Relaxed structures from a DFT study of Au on Si's site next to interstitial H in Si (Fd-3m)

They can include metastable forms, forms that only their symmetry keeps from distorting, and reference structures, such as a clean host or a free molecule. Many lattices were held, and may come from another functional. Learned potentials proposed many of the starting structures, and made any amorphous part.

A supercell with the defect (1 Au, 1 H and 215 Si atoms, charge -2), relaxed in r2SCAN:
217
Lattice="16.3327 0 0 0 0 16.3327 0 -16.3327 0" pbc="T T T"
Si 0.682 -15.655 0.675
Si 6.138 -15.651 0.689
Si 11.576 -15.654 0.67
Si 3.405 -12.929 0.685
Si 8.852 -12.931 0.675
Si 14.293 -12.938 0.67
Si 0.681 -10.195 0.694
Si 6.126 -10.209 0.68
Si 11.571 -10.213 0.674
Si 3.402 -7.483 0.684
Si 8.849 -7.486 0.679
Si 14.291 -7.499 0.686
Si 0.681 -4.765 0.679
Si 6.123 -4.762 0.683
Si 11.571 -4.764 0.68
Si 3.403 -2.043 0.68
Si 8.837 -2.042 0.69
Si 14.294 -2.043 0.673
Si 4.767 -14.291 2.043
Si 10.214 -14.293 2.033
Si 15.654 -14.294 2.038
Si 2.042 -11.568 2.045
Si 7.488 -11.571 2.039
Si 12.933 -11.574 2.032
Si 4.764 -8.847 2.042
Si 10.211 -8.849 2.038
Si 15.652 -8.838 2.05
Si 2.041 -6.121 2.046
Si 7.486 -6.125 2.041
Si 12.93 -6.128 2.038
Si 4.761 -3.402 2.045
Si 10.208 -3.404 2.041
Si 15.653 -3.402 2.04
Si 2.041 -0.681 2.041
Si 7.479 -0.683 2.048
Si 12.933 -0.682 2.037
Si 3.402 -15.652 3.404
Si 8.838 -15.651 3.389
Si 14.291 -15.654 3.403
Si 0.679 -12.93 3.403
Si 6.123 -12.928 3.404
Si 11.57 -12.931 3.397
Si 3.4 -10.206 3.407
Si 8.847 -10.209 3.401
Si 14.29 -10.202 3.389
Si 0.678 -7.479 3.411
Si 6.123 -7.484 3.404
Si 11.567 -7.485 3.402
Si 3.398 -4.76 3.41
Si 8.845 -4.762 3.405
Si 14.289 -4.765 3.4
Si 0.678 -2.04 3.407
Si 6.118 -2.039 3.409
Si 11.568 -2.042 3.4
Si 15.647 -11.551 4.745
Si 10.188 -0.679 4.741
Si 2.035 -14.298 4.768
Si 7.484 -14.291 4.761
Si 12.927 -14.288 4.76
Si 4.76 -11.569 4.767
Si 10.209 -11.57 4.761
Si 2.04 -8.844 4.769
Si 7.485 -8.847 4.764
Si 12.93 -8.847 4.758
Si 4.761 -6.122 4.766
Si 10.207 -6.122 4.765
Si 15.652 -6.117 4.77
Si 2.039 -3.399 4.774
Si 7.482 -3.402 4.767
Si 12.935 -3.4 4.763
Si 4.758 -0.682 4.77
Si 15.651 -0.68 4.771
Si 0.678 -15.652 6.138
Si 6.123 -15.652 6.126
Si 11.539 -15.656 6.094
Si 3.399 -12.935 6.128
Si 8.842 -12.929 6.122
Si 14.295 -12.906 6.098
Si 0.68 -10.212 6.126
Si 6.12 -10.206 6.127
Si 11.568 -10.205 6.123
Si 3.397 -7.48 6.13
Si 8.844 -7.483 6.126
Si 14.289 -7.488 6.124
Si 0.667 -4.751 6.138
Si 6.118 -4.76 6.129
Si 11.571 -4.763 6.126
Si 3.39 -2.028 6.137
Si 8.848 -2.043 6.125
Si 14.287 -2.043 6.134
Si 12.903 -0.657 7.444
Si 4.759 -14.298 7.492
Si 10.205 -14.287 7.478
Si 15.626 -14.272 7.454
Si 2.033 -11.582 7.495
Si 7.482 -11.567 7.485
Si 12.926 -11.568 7.479
Si 4.758 -8.844 7.488
Si 10.206 -8.844 7.484
Si 15.652 -8.848 7.486
Si 2.038 -6.115 7.49
Si 7.482 -6.121 7.486
Si 12.936 -6.123 7.489
Si 4.754 -3.399 7.489
Si 10.218 -3.396 7.492
Si 15.672 -3.373 7.514
Si 2.013 -0.702 7.515
Si 7.486 -0.681 7.486
Si 14.26 -15.632 8.744
Si 3.389 -15.652 8.85
Si 8.852 -15.655 8.845
Si 6.124 -12.93 8.848
Si 11.545 -12.908 8.847
Si 3.401 -10.212 8.848
Si 8.833 -10.195 8.846
Si 14.292 -10.215 8.846
Si 0.678 -7.484 8.849
Si 6.116 -7.479 8.849
Si 11.568 -7.486 8.847
Si 8.849 -4.765 8.846
Si 14.289 -4.753 8.846
Si 6.121 -2.04 8.849
Si 11.591 -2.041 8.847
Si 0.676 -12.956 8.851
Si 3.389 -4.751 8.86
Si 0.61 -1.973 8.917
Si 12.929 -14.292 10.133
Si 2.072 -14.274 10.235
Si 7.489 -14.294 10.206
Si 4.782 -11.552 10.213
Si 10.192 -11.552 10.203
Si 15.655 -11.582 10.205
Si 2.041 -8.849 10.208
Si 7.477 -8.838 10.208
Si 12.933 -8.849 10.206
Si 4.757 -6.117 10.208
Si 10.191 -6.142 10.212
Si 15.652 -6.117 10.208
Si 2.013 -3.373 10.189
Si 7.488 -3.402 10.207
Si 12.913 -3.433 10.231
Si 4.757 -0.68 10.209
Si 10.221 -0.682 10.203
Au 15.577 -0.59 10.28
H 14.643 -15.958 11.191
Si 11.613 -15.67 11.548
Si 14.31 -12.978 11.549
Si 6.124 -15.654 11.569
Si 0.78 -15.635 11.599
Si 3.429 -12.907 11.565
Si 8.857 -12.938 11.567
Si 0.681 -10.216 11.567
Si 6.138 -10.202 11.569
Si 11.577 -10.218 11.567
Si 3.403 -7.488 11.571
Si 8.841 -7.499 11.568
Si 14.293 -7.485 11.567
Si 0.682 -4.754 11.571
Si 6.127 -4.765 11.571
Si 11.547 -4.788 11.561
Si 14.277 -2.133 11.585
Si 3.394 -2.043 11.573
Si 8.854 -2.042 11.566
Si 4.767 -14.288 12.933
Si 10.236 -14.311 12.909
Si 15.726 -14.294 12.93
Si 2.048 -11.569 12.934
Si 7.495 -11.574 12.927
Si 12.952 -11.597 12.908
Si 10.215 -8.854 12.927
Si 4.769 -8.847 12.93
Si 15.655 -8.849 12.927
Si 2.039 -6.123 12.925
Si 7.489 -6.128 12.93
Si 12.93 -6.124 12.93
Si 4.764 -3.4 12.925
Si 10.212 -3.406 12.931
Si 15.631 -3.434 12.948
Si 7.491 -0.682 12.927
Si 12.94 -0.747 12.921
Si 2.083 -0.658 12.957
Si 14.312 -15.671 14.247
Si 3.433 -15.657 14.321
Si 8.858 -15.654 14.284
Si 0.679 -12.91 14.314
Si 6.13 -12.931 14.29
Si 11.581 -12.941 14.279
Si 3.404 -10.206 14.292
Si 8.853 -10.213 14.289
Si 14.293 -10.218 14.282
Si 0.68 -7.487 14.292
Si 6.125 -7.485 14.293
Si 11.572 -7.489 14.288
Si 3.402 -4.763 14.289
Si 8.848 -4.764 14.289
Si 14.299 -4.788 14.313
Si 0.681 -2.041 14.27
Si 6.127 -2.042 14.292
Si 11.554 -2.035 14.306
Si 7.494 -14.293 15.646
Si 12.951 -14.311 15.624
Si 10.217 -11.577 15.643
Si 12.933 -8.854 15.644
Si 7.489 -8.849 15.649
Si 10.211 -6.125 15.649
Si 2.036 -3.397 15.643
Si 12.929 -3.406 15.648
Si 15.657 -0.683 15.64
Si 2.049 -14.287 15.654
Si 4.766 -11.57 15.651
Si 15.657 -11.552 15.668
Si 2.043 -8.845 15.653
Si 4.762 -6.123 15.653
Si 15.649 -6.143 15.669
Si 7.487 -3.404 15.652
Si 4.786 -0.679 15.672
Si 10.196 -0.686 15.664
